Relaxed structures from a DFT study of tricarbonyl(2,3-dimethylbutadiene)ruthenium adsorbed on β-Si3N4(0001) with 6.0 NH2 and 6.0 NH per nm²

They can include metastable forms and reference structures, such as a clean host or a free molecule. Learned potentials proposed many of the starting structures, and made any amorphous part.

A slab (C9H55N69O3RuSi45), relaxed in r2SCAN+rVV10 with the first 60 atoms held:
182
Lattice="13.1581 0 0 -6.5791 11.3953 0 0 0 30" pbc="T T F"
H 10.907 0.976 5
H 6.859 1.361 5
H 1.971 1.461 5
H 4.328 4.775 5
H 0.28 5.159 5
H 8.55 5.26 5
H -2.251 8.573 5
H 6.859 8.957 5
H 1.971 9.058 5
H 4.546 1.866 5.36
H -0.657 2.727 5.36
H 9.268 3.005 5.359
H -2.033 5.664 5.36
H 5.922 6.525 5.36
H 2.689 6.803 5.359
H 4.546 9.463 5.36
H -0.657 10.323 5.36
H -3.89 10.602 5.359
N 8.772 0 6.197
Si 10.487 0.212 6.197
Si 7.731 1.379 6.197
Si 1.52 2.207 6.197
N -0.203 2.392 6.197
N 4.609 2.426 6.197
N 8.752 2.779 6.197
N 2.193 3.798 6.197
Si 3.908 4.011 6.197
Si 1.152 5.177 6.197
Si 8.099 6.006 6.197
N -1.97 6.225 6.197
N 6.376 6.191 6.197
N 2.173 6.577 6.197
N -4.386 7.597 6.197
Si -2.672 7.809 6.197
Si 7.731 8.975 6.197
Si 1.52 9.804 6.197
N -0.203 9.989 6.197
N 4.609 10.023 6.197
N -4.406 10.375 6.197
N 4.386 0 7.649
N 10.985 1.02 7.649
N 1.97 1.372 7.649
N 6.782 1.406 7.649
Si 5.059 1.591 7.649
Si -1.152 2.42 7.649
Si 9.251 3.586 7.649
N -2.193 3.799 7.649
N 4.406 4.818 7.649
N 0.203 5.205 7.649
N 8.549 5.171 7.649
Si -1.52 5.389 7.649
Si 5.427 6.218 7.649
Si 2.672 7.384 7.649
N 4.386 7.597 7.649
N -2.173 8.617 7.649
N 1.97 8.969 7.649
N 6.782 9.003 7.649
Si 5.059 9.188 7.649
Si -1.152 10.017 7.649
Si -3.908 11.183 7.649
N 8.773 0 9.132
Si 10.494 0.2 9.103
Si 7.739 1.39 9.101
Si 1.506 2.208 9.101
N -0.219 2.391 9.095
N 4.617 2.412 9.095
N 8.76 2.791 9.093
N 2.193 3.798 9.131
Si 3.914 3.999 9.102
Si 1.159 5.189 9.102
Si 8.085 6.006 9.102
N -1.961 6.212 9.095
N 6.36 6.19 9.095
N 2.181 6.591 9.095
N -4.386 7.597 9.13
Si -2.665 7.797 9.101
Si 7.738 8.986 9.102
Si 1.506 9.805 9.103
N -0.219 9.989 9.096
N 4.618 10.01 9.096
N -4.399 10.389 9.095
N 10.992 1.001 10.558
N 1.953 1.377 10.556
N 6.795 1.418 10.555
Si 5.074 1.587 10.557
Si -1.162 2.408 10.557
Si 9.249 3.602 10.553
N -2.191 3.799 10.646
N 4.411 4.801 10.556
N 0.216 5.218 10.556
N 8.531 5.173 10.554
Si -1.503 5.386 10.557
Si 5.416 6.207 10.556
Si 2.667 7.4 10.558
N 4.386 7.597 10.649
N -2.17 8.6 10.557
N 1.952 8.974 10.558
N 6.795 9.016 10.557
Si 5.076 9.183 10.558
Si -1.163 10.005 10.558
Si -3.914 11.198 10.557
N 4.385 -0.001 10.653
N -0.157 2.422 11.939
N 4.562 2.453 11.938
N 8.762 2.72 11.931
N -2.018 6.25 11.939
N 6.421 6.214 11.937
N 2.171 6.526 11.939
N -0.158 10.017 11.941
N 4.567 10.049 11.941
N -4.41 10.321 11.941
Si 10.479 0.225 12.021
Si 7.729 1.362 12.013
Si 1.538 2.214 12.014
Si 3.899 4.028 12.021
Si 1.144 5.163 12.02
Si 8.116 6.001 12.02
Si -2.686 7.82 12.016
Si 7.721 8.955 12.022
Si 1.537 9.803 12.023
N 2.195 3.801 12.182
N 8.77 7.593 12.181
N 2.195 11.393 12.185
H 4.148 1.821 12.623
H 9.518 2.675 12.613
H -0.491 3.106 12.618
H -2.437 5.618 12.621
H 2.921 6.493 12.629
H 6.08 6.888 12.621
H 4.157 9.415 12.626
H -3.651 10.274 12.619
H -0.495 10.695 12.623
N 10.917 1.129 13.428
N 6.729 1.309 13.424
N 2.096 1.376 13.425
N 4.338 4.926 13.43
N 0.141 5.087 13.427
N 8.679 5.164 13.419
N -2.243 8.723 13.429
N 6.728 8.876 13.432
N 2.092 8.975 13.435
H 1.749 0.435 13.548
H 6.069 2.067 13.536
H 8.376 4.208 13.533
H -1.252 8.898 13.545
H 11.895 1.345 13.558
H 5.317 5.13 13.574
H -0.518 5.843 13.551
H 1.757 8.036 13.593
H 6.067 9.618 13.607
H 10.487 0.811 14.285
H 7.247 1.148 14.276
H 1.998 1.916 14.275
H 3.89 4.622 14.283
H 0.653 4.921 14.282
H 8.591 5.683 14.281
H -2.64 8.35 14.283
H 7.2 8.574 14.273
H 2.049 9.524 14.283
H -1.924 10.86 14.971
H -3.95 10.42 15.199
H -0.337 10.72 15.731
O -0.004 7.355 15.829
C -1.357 11.082 15.873
H 5.276 0.776 15.97
O 8.567 6.83 16.229
C -4.342 10.608 16.198
H 1.955 0.269 16.252
H -5.253 10.024 16.334
C -0.896 7.701 16.461
C -3.695 7.359 16.718
C -1.951 10.506 17.12
C -3.353 10.298 17.281
Ru -2.313 8.361 17.561
H -0.052 10.104 18.043
C -1.122 10.09 18.22
C -3.771 9.708 18.523
H -4.811 9.411 18.59
C -2.009 7.268 19.104
H -1.401 10.336 19.237
H -3.35 10.054 19.459
O -1.838 6.658 20.057

A slab (C9H55N69O3RuSi45), relaxed in r2SCAN+rVV10 with the first 60 atoms held:
182
Lattice="13.1581 0 0 -6.5791 11.3953 0 0 0 30" pbc="T T F"
H 10.907 0.976 5
H 6.859 1.361 5
H 1.971 1.461 5
H 4.328 4.775 5
H 0.28 5.159 5
H 8.55 5.26 5
H -2.251 8.573 5
H 6.859 8.957 5
H 1.971 9.058 5
H 4.546 1.866 5.36
H -0.657 2.727 5.36
H 9.268 3.005 5.359
H -2.033 5.664 5.36
H 5.922 6.525 5.36
H 2.689 6.803 5.359
H 4.546 9.463 5.36
H -0.657 10.323 5.36
H -3.89 10.602 5.359
N 8.772 0 6.197
Si 10.487 0.212 6.197
Si 7.731 1.379 6.197
Si 1.52 2.207 6.197
N -0.203 2.392 6.197
N 4.609 2.426 6.197
N 8.752 2.779 6.197
N 2.193 3.798 6.197
Si 3.908 4.011 6.197
Si 1.152 5.177 6.197
Si 8.099 6.006 6.197
N -1.97 6.225 6.197
N 6.376 6.191 6.197
N 2.173 6.577 6.197
N -4.386 7.597 6.197
Si -2.672 7.809 6.197
Si 7.731 8.975 6.197
Si 1.52 9.804 6.197
N -0.203 9.989 6.197
N 4.609 10.023 6.197
N -4.406 10.375 6.197
N 4.386 0 7.649
N 10.985 1.02 7.649
N 1.97 1.372 7.649
N 6.782 1.406 7.649
Si 5.059 1.591 7.649
Si -1.152 2.42 7.649
Si 9.251 3.586 7.649
N -2.193 3.799 7.649
N 4.406 4.818 7.649
N 0.203 5.205 7.649
N 8.549 5.171 7.649
Si -1.52 5.389 7.649
Si 5.427 6.218 7.649
Si 2.672 7.384 7.649
N 4.386 7.597 7.649
N -2.173 8.617 7.649
N 1.97 8.969 7.649
N 6.782 9.003 7.649
Si 5.059 9.188 7.649
Si -1.152 10.017 7.649
Si -3.908 11.183 7.649
N 8.771 0 9.13
Si 10.492 0.201 9.102
Si 7.738 1.391 9.103
Si 1.506 2.208 9.103
N -0.219 2.392 9.095
N 4.618 2.413 9.095
N 8.76 2.793 9.095
N 2.193 3.798 9.132
Si 3.914 3.998 9.102
Si 1.159 5.188 9.102
Si 8.085 6.006 9.103
N -1.961 6.211 9.096
N 6.36 6.189 9.095
N 2.181 6.59 9.095
N -4.386 7.597 9.131
Si -2.664 7.797 9.102
Si 7.739 8.987 9.1
Si 1.506 9.805 9.101
N -0.219 9.988 9.095
N 4.616 10.01 9.094
N -4.399 10.389 9.095
N 4.387 0 10.648
N 10.99 1.002 10.556
N 1.953 1.377 10.557
N 6.796 1.421 10.558
Si 5.077 1.586 10.557
Si -1.163 2.407 10.557
Si 9.246 3.601 10.558
N 4.412 4.8 10.557
N 0.216 5.217 10.558
N 8.531 5.175 10.558
Si -1.504 5.385 10.558
Si 5.416 6.207 10.556
Si 2.667 7.4 10.556
N -2.167 8.599 10.557
N 1.953 8.972 10.553
N 6.794 9.015 10.552
Si 5.074 9.184 10.555
Si -1.163 10.005 10.556
Si -3.911 11.2 10.556
N -2.193 3.798 10.65
N 4.386 7.596 10.65
N -0.157 2.416 11.938
N 4.563 2.449 11.94
N 8.751 2.727 11.941
N 6.422 6.222 11.939
N -2.016 6.251 11.94
N 2.176 6.52 11.937
N -0.157 10.017 11.937
N 4.562 10.05 11.937
N -4.404 10.322 11.935
Si 10.478 0.228 12.022
Si 7.724 1.363 12.022
Si 1.536 2.205 12.023
Si 3.897 4.021 12.016
Si 1.145 5.158 12.021
Si 8.117 6.008 12.021
Si -2.681 7.825 12.021
Si 7.725 8.961 12.011
Si 1.538 9.808 12.014
N 8.774 0.001 12.177
N 2.194 3.796 12.187
N -4.386 7.598 12.185
H 4.146 1.816 12.622
H 9.508 2.683 12.623
H -0.505 3.08 12.629
H -2.429 5.618 12.624
H 2.932 6.478 12.62
H 6.087 6.909 12.615
H 4.15 9.419 12.624
H -3.652 10.282 12.623
H -0.493 10.698 12.618
N 10.912 1.124 13.433
N 6.731 1.282 13.433
N 2.095 1.375 13.433
N 4.353 4.922 13.426
N 0.148 5.095 13.432
N 8.673 5.177 13.431
N -2.242 8.727 13.427
N 6.717 8.903 13.418
N 2.094 8.969 13.42
H 5.342 5.103 13.532
H 1.756 8.024 13.54
H 6.07 9.675 13.521
H 1.769 0.429 13.577
H 11.889 1.314 13.598
H 6.062 2.022 13.587
H 8.367 4.225 13.568
H -0.519 5.84 13.57
H -1.264 8.942 13.562
H 10.434 0.837 14.275
H 7.223 1.034 14.281
H 2.024 1.912 14.286
H 3.957 4.553 14.281
H 0.637 4.866 14.285
H 8.618 5.714 14.285
H -2.678 8.416 14.284
H 7.254 8.782 14.266
H 2.004 9.508 14.27
H 3.496 7.109 15.132
H 5.619 7.061 15.111
O -6.17 10.823 16.015
O 2.509 11.012 16.025
C 6.045 6.805 16.079
C 3.02 6.985 16.103
H 7.081 7.147 16.101
H 2.06 7.503 16.091
H 6.064 5.713 16.165
H 2.808 5.917 16.237
C 6.113 10.323 16.562
C 3.345 10.445 16.576
C 5.284 7.38 17.235
C 3.862 7.462 17.246
Ru 4.689 9.506 17.544
H 7.039 7.993 18.316
C 5.96 7.914 18.387
C 3.269 8.063 18.41
H 2.205 8.261 18.358
C 4.755 10.627 19.09
H 5.601 7.684 19.382
H 3.618 7.79 19.398
O 4.785 11.25 20.049

A slab (C9H55N69O3RuSi45), relaxed in r2SCAN+rVV10 with the first 60 atoms held:
182
Lattice="13.1581 0 0 -6.5791 11.3953 0 0 0 30" pbc="T T F"
H 10.907 0.976 5
H 6.859 1.361 5
H 1.971 1.461 5
H 4.328 4.775 5
H 0.28 5.159 5
H 8.55 5.26 5
H -2.251 8.573 5
H 6.859 8.957 5
H 1.971 9.058 5
H 4.546 1.866 5.36
H -0.657 2.727 5.36
H 9.268 3.005 5.359
H -2.033 5.664 5.36
H 5.922 6.525 5.36
H 2.689 6.803 5.359
H 4.546 9.463 5.36
H -0.657 10.323 5.36
H -3.89 10.602 5.359
N 8.772 0 6.197
Si 10.487 0.212 6.197
Si 7.731 1.379 6.197
Si 1.52 2.207 6.197
N -0.203 2.392 6.197
N 4.609 2.426 6.197
N 8.752 2.779 6.197
N 2.193 3.798 6.197
Si 3.908 4.011 6.197
Si 1.152 5.177 6.197
Si 8.099 6.006 6.197
N -1.97 6.225 6.197
N 6.376 6.191 6.197
N 2.173 6.577 6.197
N -4.386 7.597 6.197
Si -2.672 7.809 6.197
Si 7.731 8.975 6.197
Si 1.52 9.804 6.197
N -0.203 9.989 6.197
N 4.609 10.023 6.197
N -4.406 10.375 6.197
N 4.386 0 7.649
N 10.985 1.02 7.649
N 1.97 1.372 7.649
N 6.782 1.406 7.649
Si 5.059 1.591 7.649
Si -1.152 2.42 7.649
Si 9.251 3.586 7.649
N -2.193 3.799 7.649
N 4.406 4.818 7.649
N 0.203 5.205 7.649
N 8.549 5.171 7.649
Si -1.52 5.389 7.649
Si 5.427 6.218 7.649
Si 2.672 7.384 7.649
N 4.386 7.597 7.649
N -2.173 8.617 7.649
N 1.97 8.969 7.649
N 6.782 9.003 7.649
Si 5.059 9.188 7.649
Si -1.152 10.017 7.649
Si -3.908 11.183 7.649
N 8.772 0 9.131
Si 10.493 0.2 9.102
Si 7.738 1.39 9.101
Si 1.506 2.208 9.101
N -0.219 2.392 9.094
N 4.616 2.412 9.095
N 8.759 2.792 9.094
N 2.193 3.799 9.131
Si 3.914 3.999 9.103
Si 1.159 5.189 9.103
Si 8.085 6.006 9.102
N -1.961 6.212 9.095
N 6.36 6.19 9.095
N 2.181 6.59 9.095
N -4.386 7.597 9.132
Si -2.665 7.797 9.101
Si 7.738 8.987 9.102
Si 1.506 9.805 9.102
N -0.219 9.989 9.095
N 4.617 10.01 9.095
N -4.399 10.389 9.095
N 10.991 1.003 10.555
N 1.951 1.377 10.557
N 6.794 1.42 10.556
Si 5.074 1.587 10.557
Si -1.164 2.41 10.555
Si 9.247 3.603 10.555
N -2.193 3.8 10.646
N 4.412 4.798 10.557
N 0.216 5.22 10.558
N 8.532 5.175 10.556
Si -1.503 5.386 10.556
Si 5.416 6.205 10.557
Si 2.667 7.399 10.557
N 4.387 7.596 10.649
N -2.168 8.6 10.556
N 1.952 8.973 10.557
N 6.795 9.016 10.556
Si 5.075 9.183 10.557
Si -1.162 10.006 10.557
Si -3.913 11.199 10.556
N 4.385 0 10.652
N -0.159 2.428 11.935
N 4.561 2.451 11.941
N 8.757 2.725 11.937
N 6.424 6.217 11.937
N -2.018 6.25 11.939
N 2.175 6.524 11.939
N -0.156 10.018 11.939
N 4.566 10.05 11.939
N -4.406 10.319 11.938
Si 10.479 0.228 12.02
Si 7.728 1.363 12.014
Si 1.534 2.214 12.016
Si 3.899 4.027 12.025
Si 1.144 5.162 12.022
Si 8.117 6.006 12.02
Si -2.682 7.823 12.017
Si 7.722 8.957 12.019
Si 1.539 9.806 12.02
N 8.774 -0.001 12.181
N 2.194 3.799 12.183
N -4.385 7.596 12.187
H 4.148 1.819 12.624
H 9.518 2.673 12.615
H -0.498 3.104 12.62
H -2.436 5.617 12.62
H 2.933 6.479 12.62
H 6.078 6.889 12.622
H 4.151 9.418 12.623
H -3.647 10.273 12.617
H -0.494 10.697 12.621
N 10.915 1.134 13.423
N 6.727 1.301 13.424
N 2.067 1.36 13.428
N 4.339 4.927 13.426
N 0.147 5.091 13.432
N 8.68 5.174 13.427
N -2.234 8.727 13.427
N 6.723 8.886 13.427
N 2.1 8.976 13.428
H 1.699 0.421 13.518
H 6.066 2.057 13.54
H -1.247 8.918 13.54
H 11.893 1.346 13.556
H 8.377 4.22 13.556
H 5.314 5.136 13.58
H -0.524 5.835 13.557
H 1.793 8.024 13.569
H 6.061 9.632 13.581
H 10.499 0.809 14.284
H 7.24 1.129 14.278
H 1.934 1.879 14.287
H 3.857 4.678 14.277
H 0.66 4.909 14.284
H 8.615 5.705 14.284
H -2.633 8.357 14.279
H 7.212 8.636 14.275
H 2.058 9.513 14.282
H 4.038 0.638 14.982
H -3.938 10.496 15.188
H 4.997 1.847 15.84
H 5.431 0.144 15.942
C 4.585 0.839 15.902
O 2.324 4.236 15.961
H -5.266 9.912 16.209
C -4.2 10.14 16.183
O 12.336 1.001 16.287
H -3.662 9.2 16.353
C 2.132 3.278 16.568
C 0.173 1.304 16.768
C 3.76 0.688 17.143
C -3.846 11.104 17.274
Ru 1.84 1.714 17.611
H 4.605 2.408 18.118
C 3.936 1.567 18.268
C -4.578 11.106 18.512
H -5.453 10.466 18.554
C 1.185 2.558 19.198
H 3.954 1.166 19.274
H -4.052 11.195 19.454
O 0.824 3.028 20.176

A slab (C9H55N69O3RuSi45), relaxed in r2SCAN+rVV10 with the first 60 atoms held:
182
Lattice="13.1581 0 0 -6.5791 11.3953 0 0 0 30" pbc="T T F"
H 10.907 0.976 5
H 6.859 1.361 5
H 1.971 1.461 5
H 4.328 4.775 5
H 0.28 5.159 5
H 8.55 5.26 5
H -2.251 8.573 5
H 6.859 8.957 5
H 1.971 9.058 5
H 4.546 1.866 5.36
H -0.657 2.727 5.36
H 9.268 3.005 5.359
H -2.033 5.664 5.36
H 5.922 6.525 5.36
H 2.689 6.803 5.359
H 4.546 9.463 5.36
H -0.657 10.323 5.36
H -3.89 10.602 5.359
N 8.772 0 6.197
Si 10.487 0.212 6.197
Si 7.731 1.379 6.197
Si 1.52 2.207 6.197
N -0.203 2.392 6.197
N 4.609 2.426 6.197
N 8.752 2.779 6.197
N 2.193 3.798 6.197
Si 3.908 4.011 6.197
Si 1.152 5.177 6.197
Si 8.099 6.006 6.197
N -1.97 6.225 6.197
N 6.376 6.191 6.197
N 2.173 6.577 6.197
N -4.386 7.597 6.197
Si -2.672 7.809 6.197
Si 7.731 8.975 6.197
Si 1.52 9.804 6.197
N -0.203 9.989 6.197
N 4.609 10.023 6.197
N -4.406 10.375 6.197
N 4.386 0 7.649
N 10.985 1.02 7.649
N 1.97 1.372 7.649
N 6.782 1.406 7.649
Si 5.059 1.591 7.649
Si -1.152 2.42 7.649
Si 9.251 3.586 7.649
N -2.193 3.799 7.649
N 4.406 4.818 7.649
N 0.203 5.205 7.649
N 8.549 5.171 7.649
Si -1.52 5.389 7.649
Si 5.427 6.218 7.649
Si 2.672 7.384 7.649
N 4.386 7.597 7.649
N -2.173 8.617 7.649
N 1.97 8.969 7.649
N 6.782 9.003 7.649
Si 5.059 9.188 7.649
Si -1.152 10.017 7.649
Si -3.908 11.183 7.649
N 8.772 0 9.131
Si 10.493 0.201 9.101
Si 7.738 1.39 9.102
Si 1.506 2.208 9.103
N -0.22 2.392 9.096
N 4.617 2.412 9.095
N 8.76 2.793 9.096
N 2.193 3.798 9.129
Si 3.914 3.998 9.103
Si 1.159 5.189 9.1
Si 8.084 6.006 9.102
N -1.963 6.211 9.095
N 6.36 6.189 9.095
N 2.181 6.59 9.093
N -4.387 7.596 9.131
Si -2.666 7.797 9.102
Si 7.738 8.988 9.102
Si 1.505 9.805 9.102
N -0.22 9.989 9.095
N 4.618 10.011 9.094
N -4.399 10.389 9.096
N 10.989 1.004 10.556
N 1.95 1.377 10.558
N 6.795 1.419 10.557
Si 5.075 1.587 10.558
Si -1.163 2.41 10.558
Si 9.245 3.602 10.558
N 4.412 4.799 10.557
N 0.216 5.22 10.553
N 8.529 5.175 10.558
Si -1.504 5.387 10.557
Si 5.415 6.205 10.556
Si 2.67 7.401 10.553
N 4.388 7.596 10.643
N -2.17 8.599 10.557
N 1.952 8.972 10.555
N 6.796 9.017 10.557
Si 5.076 9.182 10.554
Si -1.165 10.004 10.557
Si -3.913 11.199 10.558
N 4.385 0 10.65
N -2.194 3.799 10.654
N -0.159 2.422 11.942
N 4.565 2.453 11.94
N 8.752 2.72 11.941
N 6.418 6.218 11.939
N -2.019 6.252 11.938
N 2.181 6.524 11.933
N -0.159 10.011 11.939
N 4.559 10.044 11.934
N -4.409 10.325 11.94
Si 10.474 0.22 12.011
Si 7.721 1.358 12.021
Si 1.537 2.209 12.024
Si 3.898 4.025 12.022
Si 1.151 5.163 12.012
Si 8.111 6.011 12.019
Si -2.685 7.825 12.021
Si 7.721 8.962 12.023
Si 1.536 9.8 12.02
N 2.194 3.798 12.176
N 8.769 7.598 12.186
N 2.191 11.391 12.183
H 4.148 1.82 12.623
H 9.507 2.675 12.623
H -0.49 3.108 12.621
H -2.434 5.618 12.621
H 2.938 6.477 12.615
H 6.076 6.893 12.622
H 4.144 9.41 12.617
H -3.658 10.29 12.628
H -0.5 10.687 12.622
N 10.931 1.102 13.434
N 6.719 1.284 13.426
N 2.096 1.388 13.437
N 4.326 4.925 13.433
N 0.151 5.11 13.416
N 8.669 5.173 13.423
N -2.243 8.721 13.431
N 6.72 8.891 13.431
N 2.099 8.971 13.427
H 11.923 1.288 13.517
H -0.502 5.873 13.53
H 1.777 0.443 13.594
H 6.05 2.026 13.574
H 8.357 4.222 13.556
H 5.302 5.131 13.587
H 1.798 8.018 13.565
H -1.264 8.925 13.573
H 6.056 9.637 13.574
H 10.6 0.64 14.272
H 7.195 1.03 14.28
H 2.063 1.941 14.282
H 3.865 4.625 14.281
H 0.652 4.913 14.271
H 8.642 5.704 14.282
H -2.69 8.416 14.284
H 7.213 8.67 14.284
H 2.055 9.505 14.283
H 10.946 3.393 14.574
H -1.752 4.988 15.317
H 9.077 2.218 15.355
C -2.148 3.994 15.474
H 7.972 3.446 15.958
C 8.856 2.853 16.214
O 1.649 3.767 16.214
O 11.802 0.232 16.426
C 10.016 3.767 16.48
C 0.608 3.527 16.637
C 11.885 1.335 16.732
H -1.469 5.887 17.042
H 8.598 2.225 17.067
Ru -1.154 3.164 17.269
C 10.23 4.405 17.737
C -1.739 5.209 17.843
H 8.499 4.975 18.841
H -1.496 5.579 18.833
H 8.841 3.248 18.936
C 9.302 4.234 18.902
C -0.775 2.688 19.081
H 9.829 4.402 19.841
O -0.563 2.45 20.182
